Relaxed crystal structures

YbTe2 (P4/nmm), relaxed in r2SCAN+rVV10:
{"group": "P4/nmm", "origin": 2, "cell": {"a": 4.336, "c": 9.248}, "sites": [["Yb", "2c", 0.25, 0.25, 0.2902], ["Te", "2a", 0.75, 0.25, 0], ["Te", "2c", 0.25, 0.25, 0.6323]]}

CaTe2 (P4/nmm), relaxed in r2SCAN+rVV10:
{"group": "P4/nmm", "origin": 2, "cell": {"a": 4.367, "c": 9.548}, "sites": [["Ca", "2c", 0.25, 0.25, 0.2944], ["Te", "2a", 0.75, 0.25, 0], ["Te", "2c", 0.25, 0.25, 0.634]]}

Li2Te (P4/nmm), relaxed in r2SCAN+rVV10:
{"group": "P4/nmm", "origin": 2, "cell": {"a": 4.273, "c": 6.989}, "sites": [["Li", "2c", 0.25, 0.25, 0.355], ["Li", "2a", 0.75, 0.25, 0], ["Te", "2c", 0.25, 0.25, 0.7516]]}

NaNiTe (P4/nmm), relaxed in r2SCAN+rVV10:
{"group": "P4/nmm", "origin": 2, "cell": {"a": 4.19, "c": 7.113}, "sites": [["Na", "2c", 0.25, 0.25, 0.3333], ["Ni", "2a", 0.75, 0.25, 0], ["Te", "2c", 0.25, 0.25, 0.7859]]}

AcTeBr (P4/nmm), relaxed in r2SCAN+rVV10:
{"group": "P4/nmm", "origin": 2, "cell": {"a": 4.78, "c": 8.662}, "sites": [["Ac", "2c", 0.25, 0.25, 0.2546], ["Br", "2a", 0.75, 0.25, 0], ["Te", "2c", 0.25, 0.25, 0.6421]]}

AcTeBr (P4/nmm), relaxed in r2SCAN:
{"group": "P4/nmm", "origin": 2, "cell": {"a": 4.809, "c": 8.709}, "sites": [["Ac", "2c", 0.25, 0.25, 0.2547], ["Br", "2a", 0.75, 0.25, 0], ["Te", "2c", 0.25, 0.25, 0.6416]]}

SmTeF (P4/nmm), relaxed in r2SCAN+rVV10:
{"group": "P4/nmm", "origin": 2, "cell": {"a": 4.131, "c": 7.49}, "sites": [["Sm", "2c", 0.25, 0.25, 0.1951], ["F", "2a", 0.75, 0.25, 0], ["Te", "2c", 0.25, 0.25, 0.6445]]}

EuTe2 (P4/nmm), relaxed in r2SCAN+rVV10:
{"group": "P4/nmm", "origin": 2, "cell": {"a": 4.428, "c": 9.444}, "sites": [["Eu", "2c", 0.25, 0.25, 0.287], ["Te", "2a", 0.75, 0.25, 0], ["Te", "2c", 0.25, 0.25, 0.6341]]}

SrTe2 (P4/nmm), relaxed in r2SCAN+rVV10:
{"group": "P4/nmm", "origin": 2, "cell": {"a": 4.483, "c": 9.914}, "sites": [["Sr", "2c", 0.25, 0.25, 0.2881], ["Te", "2a", 0.75, 0.25, 0], ["Te", "2c", 0.25, 0.25, 0.6307]]}

EuTe2 (I4/mcm), relaxed in r2SCAN+rVV10:
{"group": "I4/mcm", "cell": {"a": 6.937, "c": 8.036}, "sites": [["Eu", "4a", 0, 0, 0.25], ["Te", "8h", 0.1441, 0.6441, 0]]}

EuTe2 (I4/mmm), relaxed in r2SCAN+rVV10:
{"group": "I4/mmm", "cell": {"a": 4.419, "c": 19.098}, "sites": [["Eu", "4e", 0, 0, 0.1455], ["Te", "4c", 0, 0.5, 0], ["Te", "4e", 0, 0, 0.3167]]}
